Relaxed structures: I4/mmm TiAl3(001) on Fm-3m Co(100)

2 cells of TiAl3(001) on 5 of Co(100), with [1-10] along [01-3]; the film is strained by +2.6% and +2.6% in the plane and −1.1% along its normal. The learned potential PET-MAD placed the film on the substrate, for up to three pairs of terminations. DFT then relaxed up to 6 Å on each side of the interface, with the rest of the substrate held and the rest of the film rigid, and the same atoms of each slab alone.

The interface (18 Al, 35 Co and 6 Ti atoms), relaxed in r2SCAN+rVV10:
59
Lattice="2.4765 4.953 0 -4.953 2.4765 0 0 0 36" pbc="T T F"
Co 0 0 6.57
Co -2.477 2.477 6.57
Co 0 2.477 6.57
Co -2.477 4.953 6.57
Co 0 4.953 6.57
Co -1.238 1.238 8.321
Co -3.715 3.715 8.321
Co -1.238 3.715 8.321
Co 1.238 3.715 8.321
Co -1.238 6.191 8.321
Co 0 0 10.072
Co -2.477 2.477 10.072
Co 0 2.477 10.072
Co -2.477 4.953 10.072
Co 0 4.953 10.072
Co -1.238 1.238 11.823
Co -3.715 3.715 11.823
Co -1.238 3.715 11.823
Co 1.238 3.715 11.823
Co -1.238 6.191 11.823
Co -4.948 2.475 13.568
Co -2.471 2.478 13.569
Co -0.005 2.474 13.569
Co -2.481 4.954 13.568
Co 0 4.953 13.56
Co -1.233 1.226 15.32
Co -3.715 3.714 15.318
Co -1.243 3.725 15.32
Co 1.214 3.734 15.284
Co -1.213 6.171 15.284
Co -2.452 2.489 17.002
Co -0.024 2.462 17.002
Co -2.489 4.999 16.993
Co -2.464 7.382 16.993
Co 0.001 4.952 17.109
Ti -0.763 1.055 18.953
Al 1.073 3.304 18.956
Ti -1.712 3.893 18.953
Al -1.072 6.597 18.955
Al -3.713 3.712 21.101
Al 0 4.951 21.126
Al -1.237 2.474 21.238
Al -2.476 6.189 21.233
Al -0.62 0.632 23.236
Al -1.855 4.316 23.236
Ti -3.107 1.851 23.26
Ti 0.633 3.098 23.26
Al -1.236 2.474 25.355
Al -3.715 3.713 25.356
Al 0 4.952 25.356
Al -2.474 6.189 25.355
Al -3.095 1.857 27.409
Al 0.62 3.095 27.409
Ti -0.617 0.616 27.488
Ti -1.855 4.331 27.488
Al -1.236 2.476 29.475
Al -3.715 3.716 29.476
Al 0 4.954 29.476
Al -2.474 6.191 29.475

The strained slab of I4/mmm TiAl3(001) alone (18 Al and 6 Ti atoms), relaxed in r2SCAN+rVV10:
24
Lattice="2.4765 4.953 0 -4.953 2.4765 0 0 0 24" pbc="T T F"
Ti -0.619 0.615 6.834
Al -3.095 1.853 6.777
Al 0.62 3.091 6.777
Ti -1.857 4.33 6.834
Al -1.238 2.472 8.905
Al -3.714 3.711 8.905
Al 0 4.949 8.905
Al -2.476 6.187 8.905
Al -0.619 0.615 10.978
Ti -3.095 1.853 11.043
Ti 0.619 3.091 11.043
Al -1.857 4.33 10.978
Al -1.237 2.472 13.126
Al -3.716 3.711 13.127
Al -0.001 4.95 13.127
Al -2.475 6.186 13.126
Al -3.095 1.855 15.18
Al 0.619 3.093 15.18
Ti -0.617 0.614 15.259
Ti -1.856 4.329 15.259
Al -1.237 2.474 17.246
Al -3.716 3.714 17.247
Al -0.001 4.952 17.247
Al -2.475 6.189 17.246

The interface (18 Al, 35 Co and 6 Ti atoms), relaxed in r2SCAN+rVV10:
59
Lattice="2.4765 4.953 0 -4.953 2.4765 0 0 0 35.84" pbc="T T F"
Co 0 0 6.502
Co -2.477 2.477 6.502
Co 0 2.477 6.502
Co -2.477 4.953 6.502
Co 0 4.953 6.502
Co -1.238 1.238 8.254
Co -3.715 3.715 8.254
Co -1.238 3.715 8.254
Co 1.238 3.715 8.254
Co -1.238 6.191 8.254
Co 0 0 10.005
Co -2.477 2.477 10.005
Co 0 2.477 10.005
Co -2.477 4.953 10.005
Co 0 4.953 10.005
Co -1.238 1.238 11.756
Co -3.715 3.715 11.756
Co -1.238 3.715 11.756
Co 1.238 3.715 11.756
Co -1.238 6.191 11.756
Co -2.47 2.483 13.502
Co -0.007 2.47 13.502
Co -2.483 4.959 13.502
Co 0 4.953 13.487
Co -2.47 7.423 13.502
Co -1.247 1.208 15.236
Co -1.23 3.745 15.236
Co 1.208 3.724 15.236
Co -1.208 6.182 15.236
Co -3.715 3.715 15.256
Co -0.052 2.45 16.922
Co -2.425 2.503 16.922
Co -2.503 5.005 16.922
Co -2.451 7.378 16.922
Co -0.001 4.952 17.125
Al -0.816 1.056 18.862
Al 1.055 3.29 18.862
Al -1.664 3.897 18.863
Al -1.058 6.615 18.862
Ti -3.717 3.714 20.912
Ti -0.002 4.952 20.917
Al -1.24 2.476 21.136
Al -2.478 6.19 21.136
Al -0.617 0.607 23.086
Al -3.086 1.861 23.086
Al 0.606 3.091 23.086
Al -1.863 4.345 23.086
Ti -1.24 2.476 25.164
Al -3.718 3.715 25.227
Al -0.003 4.953 25.227
Ti -2.478 6.19 25.164
Al -0.623 0.62 27.349
Al -3.099 1.859 27.349
Al 0.616 3.098 27.349
Al -1.861 4.334 27.349
Ti -3.719 3.714 29.37
Ti -0.005 4.952 29.37
Al -1.241 2.477 29.473
Al -2.479 6.191 29.473

The strained slab of I4/mmm TiAl3(001) alone (18 Al and 6 Ti atoms), relaxed in r2SCAN+rVV10:
24
Lattice="2.4765 4.953 0 -4.953 2.4765 0 0 0 24" pbc="T T F"
Al -0.628 0.615 6.761
Al -3.104 1.853 6.761
Al 0.611 3.091 6.761
Al -1.866 4.33 6.761
Ti -3.724 3.71 8.717
Ti -0.009 4.949 8.717
Al -1.247 2.472 8.839
Al -2.485 6.187 8.839
Al -0.629 0.614 10.858
Al -3.105 1.852 10.858
Al 0.609 3.091 10.858
Al -1.867 4.329 10.858
Ti -1.248 2.471 12.939
Ti -2.486 6.186 12.939
Al -3.726 3.71 13.002
Al -0.011 4.948 13.002
Al -0.631 0.615 15.124
Al -3.107 1.855 15.124
Al 0.608 3.093 15.124
Al -1.869 4.33 15.124
Ti -3.727 3.709 17.145
Ti -0.012 4.947 17.145
Al -1.249 2.472 17.248
Al -2.487 6.187 17.248
